Relaxed surfaces of Nb4O3N (Pm-3n)

Miller indices refer to the conventional cell with roughly a = 8.4 Å. A slab's termination, or an adsorbate's site, needn't be the most stable one. Unless it was free, the lattice is the bulk crystal's, which may come from another functional.

A (100) slab (12 N, 48 Nb and 36 O atoms), relaxed in r2SCAN with the first 48 atoms held:
96
Lattice="8.4414 0 0 0 8.4414 0 0 0 29.5929" pbc="T T F"
O 0 0 11.618
Nb 4.221 2.113 11.611
Nb 0 2.151 11.648
Nb 0 6.29 11.648
Nb 4.221 6.328 11.611
Nb 2.107 0 11.692
O 4.221 0 11.651
Nb 6.334 0 11.692
N 0 4.221 11.651
Nb 2.07 4.221 11.654
O 4.221 4.221 11.685
Nb 6.372 4.221 11.654
N 2.11 0 13.762
N 6.331 0 13.762
O 0 2.11 13.762
Nb 2.113 2.07 13.762
O 4.221 2.144 13.762
Nb 6.328 2.07 13.762
O 2.144 4.221 13.762
O 6.298 4.221 13.762
O 0 6.331 13.762
O 4.221 6.298 13.762
Nb 2.113 6.372 13.762
Nb 6.328 6.372 13.762
Nb 2.107 0 15.831
Nb 6.334 0 15.831
O 4.221 4.221 15.839
O 0 0 15.905
O 4.221 0 15.872
Nb 4.221 2.113 15.912
Nb 0 2.151 15.875
N 0 4.221 15.872
Nb 2.07 4.221 15.869
Nb 6.372 4.221 15.869
Nb 0 6.29 15.875
Nb 4.221 6.328 15.912
O 2.077 0 17.982
O 6.364 0 17.982
O 0 2.077 17.982
Nb 2.151 2.107 17.982
N 4.221 2.11 17.982
Nb 6.29 2.107 17.982
O 2.11 4.221 17.982
O 6.331 4.221 17.982
Nb 2.151 6.334 17.982
N 4.221 6.331 17.982
Nb 6.29 6.334 17.982
O 0 6.364 17.982
O 4.221 4.221 7.043
O 0 0 7.067
O 4.221 0 7.052
N 0 4.221 7.068
Nb 2.099 0 7.485
Nb 6.342 0 7.485
Nb 0 2.145 7.483
Nb 4.221 2.113 7.523
Nb 2.067 4.221 7.488
Nb 6.374 4.221 7.488
Nb 0 6.296 7.483
Nb 4.221 6.328 7.523
Nb 2.141 2.112 9.438
Nb 6.301 2.112 9.438
Nb 2.141 6.329 9.438
Nb 6.301 6.329 9.438
O 2.059 0 9.499
O 6.382 0 9.499
O 0 2.084 9.505
N 4.221 2.108 9.503
O 2.088 4.221 9.515
O 6.354 4.221 9.515
N 4.221 6.333 9.503
O 0 6.357 9.505
O 0 0 20.011
O 4.221 0 20.038
N 0 4.221 20.049
Nb 4.221 2.114 20.125
O 4.221 4.221 20.075
Nb 4.221 6.327 20.125
Nb 2.105 0 20.165
Nb 6.336 0 20.165
Nb 0 2.153 20.16
Nb 2.074 4.221 20.193
Nb 6.367 4.221 20.193
Nb 0 6.288 20.16
Nb 2.115 2.014 22.13
Nb 6.326 2.014 22.13
Nb 2.115 6.427 22.13
Nb 6.326 6.427 22.13
N 2.114 0 22.224
N 6.327 0 22.224
O 0 2.1 22.189
O 4.221 2.117 22.176
O 2.134 4.221 22.168
O 6.307 4.221 22.168
O 0 6.341 22.189
O 4.221 6.325 22.176

A (311) slab (30 N, 120 Nb and 90 O atoms), relaxed in r2SCAN:
240
Lattice="11.9379 0 0 5.9689 19.7967 0 0 0 28.7985" pbc="T T F"
O 11.867 12.465 7.003
O 4.051 8.254 7.574
Nb 3.266 6.633 8.108
O 5.903 18.88 8.092
Nb 4.513 11.977 8.211
Nb 10.45 11.974 8.177
Nb 13.412 12.091 8.166
Nb 5.898 16.807 8.215
O 8.938 10.423 8.262
Nb 7.461 11.975 8.25
O 11.916 19.786 8.322
N 14.872 10.669 8.385
N 4.75 5.568 8.625
O 13.488 5.738 8.626
O 7.42 15.68 8.631
N 16.281 15.719 8.586
O 10.653 5.797 8.78
O 10.283 15.677 8.822
Nb 4.405 9.392 9.187
Nb 8.91 14.347 9.227
Nb 15.105 14.287 9.287
Nb 12.036 4.421 9.396
Nb 10.458 9.517 9.442
Nb 13.414 9.594 9.409
Nb 5.819 4.161 9.473
Nb 7.483 9.45 9.469
Nb 7.438 19.274 9.464
Nb 13.363 19.311 9.488
Nb 16.33 19.263 9.483
Nb 10.385 19.381 9.475
O 6.047 8.019 9.75
O 11.972 8.116 9.678
O 14.85 17.92 9.84
N 8.902 17.999 9.829
N 1.485 3.071 9.916
O 7.496 3.11 9.893
O 10.472 3.145 9.929
N 7.431 12.993 9.922
O 10.455 13.054 9.899
O 13.395 13.139 9.887
O 4.457 2.977 10.043
O 4.524 12.974 9.972
Nb 10.425 6.644 10.428
Nb 10.426 16.695 10.448
Nb 9.022 1.862 10.486
Nb 4.565 6.597 10.525
Nb 13.492 6.76 10.496
Nb 5.993 11.592 10.543
Nb 11.909 11.691 10.53
Nb 7.416 16.681 10.529
Nb 2.854 1.859 10.569
Nb 16.408 16.627 10.554
Nb 7.481 6.775 10.743
Nb 13.385 16.736 10.77
N 8.94 5.392 11.14
O 11.935 15.293 11.126
N 10.416 0.441 11.208
O 7.42 0.512 11.213
O 3.009 5.374 11.22
O 4.501 10.282 11.216
N 10.458 10.366 11.236
O 13.463 10.402 11.237
O 5.959 15.279 11.235
O 1.462 0.432 11.262
O 4.457 0.48 11.268
O 7.44 10.282 11.304
Nb 1.461 4.052 11.814
Nb 7.476 4.085 11.783
Nb 10.455 4.069 11.801
Nb 2.994 8.928 11.802
Nb 9.029 8.985 11.847
Nb 7.482 13.925 11.782
Nb 13.495 13.966 11.835
Nb 5.919 18.866 11.805
Nb 11.904 18.89 11.85
Nb 4.498 4.04 11.931
Nb 4.427 13.925 11.882
Nb 10.416 13.975 11.856
O 4.528 7.637 12.416
N 13.435 7.644 12.418
O 5.979 2.665 12.489
O 11.929 2.708 12.529
O 7.455 7.677 12.516
O 10.469 7.656 12.474
O 8.952 12.576 12.462
N 14.917 12.584 12.463
O 7.425 17.519 12.49
O 16.415 17.518 12.52
O 10.415 17.563 12.474
N 13.42 17.588 12.541
Nb 11.972 6.326 13.032
Nb 10.426 1.343 13.079
Nb 5.954 6.244 13.145
Nb 4.449 11.247 13.119
Nb 10.451 11.242 13.134
Nb 13.463 11.288 13.139
Nb 8.976 16.172 13.11
Nb 1.512 1.34 13.174
Nb 4.414 1.33 13.179
Nb 7.491 1.39 13.153
Nb 7.471 11.268 13.224
Nb 14.894 16.21 13.15
O 7.482 4.943 13.739
O 10.476 4.944 13.748
O 5.977 9.872 13.732
N 10.446 14.846 13.72
O 7.433 14.852 13.729
N 4.47 4.945 13.781
O 13.408 4.944 13.772
O 11.952 9.91 13.773
O 13.424 14.841 13.765
O 4.497 14.853 13.751
N 8.931 19.79 13.777
O 14.924 19.791 13.767
Nb 13.453 8.532 14.306
Nb 2.98 3.622 14.409
Nb 8.958 3.577 14.389
Nb 4.482 8.539 14.387
Nb 7.518 8.544 14.43
Nb 10.443 8.531 14.416
Nb 6.011 13.468 14.425
Nb 11.896 13.527 14.373
Nb 7.464 18.464 14.382
Nb 10.389 18.452 14.369
Nb 13.425 18.456 14.411
Nb 16.392 18.464 14.493
N 7.468 2.254 15.017
O 10.467 2.255 15.027
O 2.982 7.205 15.032
N 8.976 7.206 15.022
O 13.41 12.143 15.047
O 4.483 12.154 15.034
O 5.955 17.085 15.026
O 1.462 2.255 15.051
O 4.456 2.256 15.06
N 7.461 12.15 15.079
O 10.473 12.143 15.07
O 11.929 17.123 15.066
Nb 4.447 5.809 15.646
Nb 7.524 5.869 15.62
Nb 10.426 5.858 15.624
Nb 14.95 10.785 15.648
Nb 10.436 15.728 15.574
Nb 5.984 0.955 15.654
Nb 13.45 5.856 15.719
Nb 8.931 10.823 15.689
Nb 13.457 15.749 15.679
Nb 16.382 15.707 15.66
Nb 7.456 15.754 15.665
Nb 11.904 0.873 15.767
O 5.959 4.534 16.309
O 11.946 4.491 16.27
N 4.487 9.408 16.257
O 7.492 9.433 16.324
O 10.481 9.477 16.308
O 13.43 9.478 16.279
O 8.955 14.419 16.337
N 14.928 14.411 16.335
O 7.437 19.339 16.324
O 10.452 19.318 16.282
O 13.379 19.358 16.383
N 16.41 19.351 16.381
Nb 7.44 3.158 16.867
Nb 6.002 8.105 16.949
Nb 7.491 13.021 16.943
Nb 13.48 13.071 16.916
Nb 1.483 3.13 16.997
Nb 4.461 3.114 17.016
Nb 10.477 3.147 16.985
Nb 11.988 8.129 16.994
Nb 4.412 13.03 16.963
Nb 10.425 13.07 17.017
Nb 8.878 18.011 16.952
Nb 14.913 18.068 16.997
O 7.481 6.719 17.531
O 10.476 6.767 17.537
O 10.467 16.714 17.495
O 8.929 1.825 17.578
O 4.518 6.687 17.585
N 13.46 6.758 17.59
O 11.948 11.716 17.564
N 7.449 16.629 17.563
O 16.382 16.593 17.562
O 13.406 16.714 17.582
N 2.998 1.807 17.659
O 5.972 11.703 17.673
Nb 4.522 10.259 18.028
Nb 4.457 0.423 18.056
Nb 9.084 5.34 18.229
Nb 13.436 10.368 18.244
Nb 10.384 0.439 18.302
Nb 7.373 0.602 18.274
Nb 2.916 5.337 18.313
Nb 10.491 10.314 18.27
Nb 5.998 15.305 18.268
Nb 11.914 15.403 18.255
Nb 1.512 0.555 18.37
Nb 7.481 10.3 18.35
O 7.481 4.222 18.755
O 13.383 14.022 18.827
O 1.466 4.054 18.87
O 4.442 4.089 18.906
N 10.453 4.128 18.882
O 4.512 13.857 18.912
O 7.452 13.942 18.9
N 10.476 14.002 18.877
N 9.005 8.996 18.969
O 3.057 9.076 18.958
O 11.86 18.976 19.049
O 5.935 18.879 19.121
Nb 6.119 3.038 19.326
Nb 7.522 7.615 19.324
Nb 4.544 7.684 19.311
Nb 10.469 7.722 19.335
Nb 13.515 7.732 19.316
Nb 10.424 17.545 19.33
Nb 11.84 2.778 19.402
Nb 16.431 17.402 19.39
Nb 7.449 17.479 19.356
Nb 14.74 12.708 19.511
Nb 8.997 12.649 19.571
Nb 13.502 17.603 19.611
O 1.285 1.402 20.019
O 7.624 11.319 19.977
O 10.387 1.461 20.173
N 7.188 1.631 20.173
O 10.487 11.316 20.167
N 13.563 11.277 20.213
N 14.973 16.326 20.414
O 5.991 7.209 20.477
Nb 10.446 15.021 20.548
O 8.969 16.572 20.537
Nb 12.009 10.188 20.584
Nb 4.495 14.905 20.633
Nb 7.457 15.022 20.622
Nb 13.394 15.018 20.588
Nb 8.672 0.566 20.691
O 12.003 8.115 20.707
O 13.856 18.741 21.224
O 6.04 14.53 21.795

A (210) slab (18 N, 72 Nb and 54 O atoms), relaxed in r2SCAN:
144
Lattice="8.4414 0 0 0 18.8754 0 0 0 26.165" pbc="T T F"
O 4.221 17.585 7.18
O 8.428 17.576 7.195
O 6.362 3.662 7.539
O 6.338 13.027 7.562
Nb 2.102 17.805 7.608
Nb 6.319 17.853 7.605
Nb 6.343 1.825 8.307
O 0.055 1.884 8.29
O 4.18 1.856 8.289
N 0.096 11.247 8.297
O 4.144 11.266 8.345
Nb 2.102 1.666 8.414
Nb 6.523 11.26 8.379
Nb 3.987 6.481 8.524
Nb 0.223 6.561 8.548
Nb 2.079 11.058 8.53
Nb 0.03 16.112 8.586
Nb 4.175 16.116 8.594
Nb 6.281 4.713 9.114
N 4.15 14.14 9.132
Nb 6.259 14.1 9.132
O 0.035 4.659 9.175
N 4.161 4.667 9.215
O 0.022 14.143 9.169
O 6.295 9.422 9.256
N 2.102 18.802 9.331
N 6.333 18.83 9.288
O 2.151 9.373 9.418
Nb 2.109 4.784 9.491
Nb 2.129 14.231 9.481
Nb 4.181 2.757 10.129
Nb 6.349 7.602 10.115
Nb 4.164 12.262 10.089
Nb 0.03 2.737 10.204
O 4.205 7.604 10.192
N 8.437 7.572 10.208
Nb 0.042 12.225 10.157
Nb 2.078 7.543 10.26
Nb 2.103 16.98 10.295
Nb 6.318 16.958 10.253
O 4.211 17.005 10.384
O 8.433 16.968 10.384
Nb 6.321 0.935 11.107
O 6.319 5.676 11.078
Nb 2.113 0.936 11.184
O 4.22 0.925 11.224
O 8.436 0.898 11.207
O 0.006 10.391 11.214
O 4.225 10.387 11.173
Nb 6.328 10.417 11.172
O 6.356 15.077 11.166
O 2.113 5.648 11.288
Nb 2.119 10.429 11.285
O 2.073 15.11 11.299
Nb 6.366 3.791 12.014
N 8.437 3.756 12.042
O 4.218 3.73 12.06
Nb 8.42 8.491 12.1
O 0.001 13.246 12.104
O 4.221 13.22 12.106
Nb 6.328 13.173 12.08
Nb 2.071 3.702 12.163
Nb 4.229 8.488 12.165
Nb 2.126 13.161 12.188
Nb 4.211 17.916 12.295
Nb 0.01 17.958 12.303
Nb 6.297 6.611 12.927
O 6.296 1.919 13.044
N 4.226 6.615 13.032
N 6.329 11.327 13.034
O 2.145 1.856 13.121
O 0 6.623 13.059
Nb 2.154 6.658 13.11
N 2.113 11.323 13.131
O 0 16.028 13.106
N 4.215 16.036 13.133
Nb 6.287 15.993 13.055
Nb 2.145 16.039 13.238
Nb 4.23 4.735 13.87
Nb 8.431 4.692 13.862
Nb 6.37 0.073 14.002
Nb 6.315 9.489 13.977
Nb 4.212 14.163 14
N 0.004 0.019 14.123
O 4.223 0.045 14.105
O 4.22 9.43 14.059
O 8.44 9.404 14.061
Nb 2.113 9.477 14.085
Nb 0.021 14.16 14.065
Nb 2.076 18.86 14.151
O 4.221 2.851 14.941
O 6.368 7.541 14.866
Nb 6.323 12.222 14.88
O 6.328 17.003 14.877
Nb 6.329 2.839 14.981
O 0.005 2.877 14.958
O 2.085 7.573 14.999
Nb 2.114 12.234 14.993
O 4.216 12.264 14.992
O 8.435 12.259 14.951
Nb 2.12 2.84 15.058
O 2.122 16.974 15.087
O 4.23 5.645 15.781
O 0.008 5.682 15.781
Nb 2.123 5.692 15.912
Nb 6.339 5.671 15.87
Nb 6.363 15.107 15.905
Nb 4.261 1.019 16.036
Nb 8.412 1.038 15.961
Nb 8.399 10.425 16.008
Nb 2.092 15.049 16.05
O 4.236 15.046 15.973
N 0.004 15.079 15.957
Nb 4.277 10.388 16.076
Nb 6.313 8.419 16.684
O 6.291 13.277 16.747
Nb 6.332 17.866 16.674
N 6.34 3.849 16.834
N 2.109 3.821 16.877
O 2.146 13.229 16.909
N 4.292 8.511 17.033
O 8.419 8.507 16.996
Nb 2.183 8.551 17.033
N 4.281 17.984 16.95
O 8.406 17.992 16.99
Nb 2.16 17.937 17.051
Nb 4.266 6.534 17.571
Nb 8.411 6.538 17.579
Nb 6.362 11.592 17.635
Nb 8.219 16.089 17.617
Nb 4.455 16.169 17.641
Nb 6.339 2.109 17.751
Nb 1.919 11.39 17.786
O 4.297 11.384 17.82
O 4.261 1.919 17.876
O 8.386 1.891 17.875
Nb 2.098 1.95 17.858
N 8.345 11.404 17.868
O 2.08 0.113 18.626
Nb 2.123 4.798 18.56
Nb 6.339 4.846 18.557
O 2.103 9.623 18.603
O 0.013 5.075 18.97
O 4.221 5.066 18.985

A (310) slab (24 N, 96 Nb and 72 O atoms), relaxed in r2SCAN:
192
Lattice="8.4414 0 0 0 26.6939 0 0 0 25.4576" pbc="T T F"
O 2.101 1.116 7.502
Nb 4.277 21.115 7.528
N 2.113 14.407 7.592
Nb 8.386 21.202 7.571
O 0.007 19.139 7.709
N 4.217 19.124 7.75
O 0.011 5.739 7.795
O 4.227 5.749 7.782
Nb 2.103 12.581 8.046
O 4.311 12.583 8.023
O 8.357 12.571 8.033
N 8.344 25.946 7.981
O 4.29 25.953 8.032
Nb 6.297 19.344 8.143
Nb 2.146 19.351 8.133
Nb 1.921 25.955 8.067
Nb 2.125 5.935 8.239
Nb 6.34 5.955 8.246
Nb 6.332 12.361 8.203
Nb 6.364 25.726 8.179
O 2.089 10.599 8.735
O 2.136 24.004 8.701
O 6.353 10.551 8.779
Nb 4.278 17.361 8.826
Nb 8.384 17.361 8.845
O 6.294 23.912 8.792
Nb 4.276 4.046 8.917
Nb 8.403 4.05 8.912
Nb 2.183 1.967 9.208
N 4.29 2.008 9.203
O 8.42 2.011 9.241
Nb 2.107 15.346 9.206
O 4.28 15.319 9.225
O 8.371 15.318 9.197
O 4.226 22.039 9.312
Nb 2.084 22.094 9.271
Nb 6.333 8.605 9.447
Nb 2.1 8.695 9.4
O 4.23 8.676 9.43
O 8.436 8.693 9.436
N 0.005 22.002 9.351
Nb 6.368 21.988 9.363
Nb 6.327 15.379 9.539
Nb 6.313 2.036 9.551
Nb 4.272 0.012 9.889
N 2.112 6.646 10.037
Nb 4.276 13.243 10.003
Nb 8.384 13.291 10.012
O 2.146 20.015 10.029
Nb 8.402 26.662 9.956
N 6.341 6.643 10.089
O 6.303 19.99 10.085
Nb 2.121 4.636 10.7
Nb 6.343 4.683 10.732
O 0.002 11.315 10.743
Nb 2.154 11.338 10.674
Nb 2.084 17.98 10.671
O 4.221 18.004 10.714
Nb 6.354 17.998 10.7
N 8.44 18.024 10.692
Nb 2.112 24.73 10.727
O 4.216 24.69 10.701
O 8.436 24.693 10.746
O 0.009 4.626 10.819
O 4.231 4.655 10.816
N 4.223 11.33 10.777
Nb 6.297 11.339 10.759
Nb 6.325 24.703 10.798
O 2.087 2.659 11.37
Nb 0.003 9.307 11.417
Nb 4.222 9.328 11.371
O 2.151 16.032 11.357
O 6.287 16.016 11.436
Nb 0.017 22.685 11.353
Nb 4.213 22.675 11.418
O 6.366 2.664 11.464
Nb 2.056 14.026 11.935
Nb 2.114 0.642 11.999
O 0 0.707 12.033
O 4.219 0.678 12.032
Nb 2.119 7.338 11.965
N -0.001 14.032 12.008
O 4.211 14.066 12.003
Nb 2.148 20.722 11.982
N 4.219 20.695 12.016
O 8.44 20.694 12.045
Nb 6.315 0.605 12.096
O 0.008 7.308 12.093
O 4.221 7.319 12.116
Nb 6.331 7.364 12.051
Nb 6.369 13.961 12.05
Nb 6.291 20.746 12.08
Nb 0.001 18.685 12.634
O 2.102 12.035 12.698
Nb 4.215 18.735 12.663
N 2.112 25.375 12.703
Nb -0.001 5.34 12.823
Nb 4.226 5.29 12.794
O 6.339 11.99 12.76
N 6.329 25.344 12.754
O 4.22 16.706 13.342
O 0.001 3.33 13.413
Nb 2.15 3.279 13.377
N 4.223 3.329 13.441
N 0.001 9.993 13.45
Nb 2.072 10.064 13.407
Nb 2.11 16.66 13.407
O 8.434 16.716 13.364
O 0 23.317 13.425
O 4.223 23.346 13.425
Nb 2.127 23.42 13.362
Nb 6.293 3.302 13.475
O 4.23 9.958 13.454
Nb 6.386 9.999 13.523
Nb 6.323 16.686 13.493
Nb 6.327 23.383 13.459
Nb 4.228 1.349 14.039
O 2.155 8.009 14.022
Nb 8.439 14.718 14.041
O 2.075 21.361 13.994
Nb 8.424 1.339 14.104
O 6.29 7.992 14.101
Nb 4.22 14.696 14.087
O 6.355 21.366 14.087
O 4.211 19.369 14.642
O 8.432 19.399 14.639
O 4.221 6.02 14.744
Nb 2.144 12.686 14.698
N 4.218 12.694 14.68
O 8.439 12.709 14.714
Nb 2.099 19.342 14.725
O 0.005 26.025 14.712
Nb 2.116 26.015 14.66
Nb 6.329 25.988 14.73
N 0.001 6 14.766
Nb 2.088 6.027 14.758
Nb 6.357 6.044 14.787
Nb 6.287 12.687 14.783
Nb 6.32 19.389 14.758
O 4.225 26.029 14.757
O 2.138 4.034 15.372
O 6.295 4.009 15.428
Nb 0.057 10.733 15.445
N 2.1 17.382 15.369
N 6.329 17.379 15.421
Nb 4.165 10.781 15.455
Nb 0.04 24.056 15.501
Nb 4.169 24.013 15.568
Nb 2.114 8.645 15.919
Nb 2.128 21.988 15.907
O 0.005 15.331 16.022
O 4.211 15.349 16.028
Nb 2.108 15.419 16.01
Nb 2.074 2.036 16.095
O 4.215 1.985 16.145
N 8.437 2.023 16.107
Nb 6.341 15.33 16.058
Nb 6.357 1.931 16.187
O 4.162 8.706 16.233
O 0.022 22.013 16.217
Nb 6.258 22.057 16.249
O 0.071 8.707 16.261
Nb 6.334 8.678 16.251
N 4.151 22.016 16.255
Nb 0.038 19.974 16.546
Nb 4.165 19.979 16.541
Nb 0.058 6.663 16.613
Nb 4.164 6.664 16.632
O 2.148 0.112 16.666
O 6.352 13.426 16.723
O 2.089 13.473 16.679
O 6.305 0.02 16.757
Nb 2.102 18.07 17.211
Nb 6.316 18.089 17.219
Nb 2.144 4.68 17.314
Nb 6.295 4.673 17.324
Nb 2.109 11.664 17.255
Nb 2.077 24.993 17.279
O 4.131 11.442 17.435
Nb 6.338 11.443 17.412
O 0.084 11.453 17.424
O 4.151 24.765 17.426
Nb 6.52 24.763 17.39
N 0.097 24.773 17.476
N 4.224 4.901 17.708
O 8.434 4.885 17.748
O 4.214 18.275 17.676
O 8.431 18.286 17.663
Nb 0.055 2.823 17.886
Nb 4.164 2.91 17.93
N 6.328 9.618 17.866
O 6.341 22.909 17.955

A (310) slab (24 N, 96 Nb and 72 O atoms), relaxed in r2SCAN:
192
Lattice="8.4414 0 0 0 26.6939 0 0 0 25.4576" pbc="T T F"
O 6.379 10.479 7.49
Nb 4.281 3.724 7.606
O 8.372 15.1 7.646
O 2.148 23.778 7.554
Nb 0.083 17.124 7.677
O -0.001 1.696 7.773
N 4.198 1.78 7.758
O 4.218 15.067 7.773
O 0.077 8.633 8.031
O 4.188 8.581 8.024
N 8.343 21.924 7.981
O 4.35 22.016 8.025
Nb 6.342 8.55 8.128
Nb 1.896 21.963 8.077
Nb 2.086 1.934 8.187
Nb 6.32 1.984 8.158
Nb 2.109 8.328 8.187
Nb 2.139 15.321 8.164
Nb 6.252 15.257 8.191
Nb 6.343 21.667 8.189
N 2.131 6.547 8.747
N 6.349 6.624 8.67
O 2.143 19.982 8.69
Nb 4.253 0.056 8.832
Nb 0.052 13.407 8.845
O 6.312 19.855 8.786
Nb 8.402 0.015 8.886
Nb 4.164 13.328 8.898
N 4.147 11.305 9.201
Nb 6.26 11.293 9.174
O 0.053 11.357 9.163
O 4.262 24.693 9.182
O 8.393 24.658 9.212
Nb 2.096 24.71 9.286
O 4.241 4.616 9.369
Nb 2.044 4.689 9.404
Nb 6.448 4.818 9.359
Nb 6.321 17.946 9.405
N 0.037 17.963 9.394
Nb 2.21 18.101 9.354
O 0.023 4.652 9.455
Nb 2.127 11.397 9.55
O 4.252 18.002 9.46
Nb 6.328 24.753 9.539
Nb 4.173 9.336 9.935
O 6.405 2.657 10.039
Nb 0.046 9.315 10.001
Nb 4.289 22.608 9.964
Nb 8.379 22.63 9.955
O 2.054 2.639 10.073
O 2.227 16.023 10.057
O 6.231 15.965 10.091
Nb 2.107 0.594 10.697
Nb 6.322 0.645 10.718
O 4.216 0.69 10.732
Nb 2.121 7.328 10.738
Nb 6.332 7.339 10.671
Nb 6.35 13.948 10.679
Nb 2.074 14.037 10.704
N 8.433 14.028 10.714
Nb 2.16 20.691 10.687
O 8.435 0.696 10.758
O 0.008 7.344 10.775
O 4.229 7.338 10.783
O 4.212 14.017 10.768
N 4.221 20.693 10.764
Nb 6.286 20.681 10.775
O 8.44 20.662 10.772
Nb 0.008 18.654 11.339
N 2.099 25.354 11.343
Nb 4.224 5.286 11.4
O 2.125 12.036 11.444
O 6.314 12.006 11.353
Nb 4.223 18.707 11.408
N 6.337 25.356 11.413
Nb 0.004 5.334 11.463
Nb 2.099 23.399 11.945
N 4.221 3.327 12.04
Nb 6.296 3.368 12.01
Nb 2.076 9.985 12.049
O 4.223 9.996 12.047
Nb 6.373 10.022 11.96
N 8.438 10.023 12.002
O 0.008 16.67 12.045
Nb 6.313 23.348 12.048
O 8.433 23.327 12.045
O 4.204 23.363 12.01
O 0.001 3.314 12.061
Nb 2.144 3.377 12.074
Nb 2.125 16.73 12.081
O 4.23 16.667 12.07
Nb 6.334 16.726 12.122
Nb 4.213 1.377 12.711
O 2.14 7.999 12.749
O 6.302 8.017 12.709
Nb 4.228 14.64 12.747
Nb 8.428 14.662 12.67
O 2.07 21.369 12.699
Nb 0.013 1.354 12.787
O 6.371 21.341 12.759
Nb 2.107 25.984 13.336
O 4.219 6.02 13.41
Nb 6.365 6.032 13.409
Nb 2.145 12.649 13.448
Nb 6.297 12.64 13.384
N 4.221 12.689 13.418
O 8.44 12.703 13.397
O 4.237 19.347 13.447
O 0.008 19.383 13.412
Nb 2.129 19.362 13.409
O 4.212 26.044 13.388
Nb 6.317 25.98 13.376
O 8.434 26.04 13.413
N 0.004 5.993 13.456
Nb 2.068 5.995 13.498
Nb 6.342 19.311 13.513
O 6.317 3.98 14.014
Nb 8.437 10.682 13.995
N 2.104 17.355 14.044
Nb 4.218 24.003 14.049
O 2.127 4.01 14.105
Nb 4.218 10.73 14.058
N 6.342 17.356 14.115
Nb 8.433 24.056 14.118
N 0.008 1.989 14.744
O 4.229 1.999 14.69
O 4.213 8.679 14.675
Nb 6.321 8.689 14.72
O 8.434 8.672 14.683
O 0.007 15.321 14.7
O 4.226 15.326 14.725
Nb 2.119 15.371 14.739
O 0.002 22.048 14.686
Nb 2.156 22.029 14.682
N 4.221 22.018 14.694
Nb 6.367 1.979 14.754
Nb 2.092 2.068 14.778
Nb 2.11 8.677 14.786
Nb 6.334 15.422 14.761
Nb 6.281 22.02 14.771
O 2.21 0.051 15.367
O 2.036 13.359 15.418
O 6.387 13.377 15.384
O 6.215 26.687 15.4
Nb 4.268 6.681 15.522
Nb 8.395 6.702 15.457
Nb 0.062 20.08 15.503
Nb 4.152 20.102 15.494
Nb 6.314 4.62 15.908
Nb 2.114 17.958 15.918
O 8.418 11.365 16.003
O 4.189 24.708 15.998
Nb 1.993 11.198 16.099
Nb 6.398 11.328 16.054
O 4.2 11.401 16.088
Nb 6.231 24.609 16.103
N 8.404 24.747 16.063
Nb 2.12 24.765 16.053
Nb 6.346 18 16.172
O 0.048 18.053 16.246
Nb 2.182 4.723 16.284
N 4.294 4.711 16.256
O 8.388 4.659 16.295
O 4.18 18.017 16.275
Nb 8.389 2.609 16.613
Nb 4.277 2.688 16.56
Nb 0.039 16.002 16.572
Nb 4.189 15.961 16.625
N 6.311 9.469 16.71
O 2.129 22.855 16.671
N 2.092 9.393 16.788
O 6.298 22.728 16.768
Nb 6.303 0.696 17.294
Nb 2.189 0.76 17.266
Nb 2.1 7.466 17.329
Nb 6.332 7.688 17.271
Nb 2.121 14.032 17.3
Nb 6.356 14.083 17.271
Nb 2.098 21.043 17.269
O 4.254 7.436 17.433
O 8.365 7.383 17.427
O 4.092 20.694 17.432
Nb 6.546 20.747 17.381
N 0.099 20.786 17.477
O 4.223 0.95 17.685
N 4.244 14.237 17.7
O 0.001 14.32 17.685
O 0.069 0.917 17.811
Nb 8.359 25.586 17.781
Nb 4.16 12.292 17.852
O 6.293 18.932 17.903
O 2.062 5.537 17.968
